Relaxed structures: Fm-3m Yb(111) on Fm-3m Ca(111)

1 cell of Yb(111) on 1 of Ca(111), with [01-1] along [10-1]; the film is strained by +3.8% and +3.8% in the plane and −1.5% along its normal. The learned potential PET-MAD placed the film on the substrate, for up to three pairs of terminations. DFT then relaxed up to 6 Å on each side of the interface, with the rest of the substrate held and the rest of the film rigid, and the same atoms of each slab alone.

The interface (Ca4Yb4), relaxed in r2SCAN+rVV10:
8
Lattice="3.928 0 0 -1.964 3.4017 0 0 0 35.84" pbc="T T F"
Ca -0.001 0.012 6.825
Ca 1.966 1.136 9.967
Ca 0 2.271 13.203
Ca 3.926 0.002 16.429
Yb 1.949 1.142 19.553
Yb -0.026 2.285 22.533
Yb 3.897 0.021 25.489
Yb 1.922 1.157 28.61

The slab of Fm-3m Ca(111) alone (Ca4), relaxed in r2SCAN+rVV10:
4
Lattice="3.928 0 0 -1.964 3.4017 0 0 0 23.04" pbc="T T F"
Ca -0.001 0.012 6.798
Ca 1.966 1.136 9.94
Ca 0 2.26 13.133
Ca 1.966 3.374 16.242

The strained slab of Fm-3m Yb(111) alone (Yb4), relaxed in r2SCAN+rVV10:
4
Lattice="3.928 0 0 -1.964 3.4017 0 0 0 23.04" pbc="T T F"
Yb 1.917 1.178 7.289
Yb -0.052 2.311 10.173
Yb 3.869 0.041 13.118
Yb 1.894 1.176 16.239
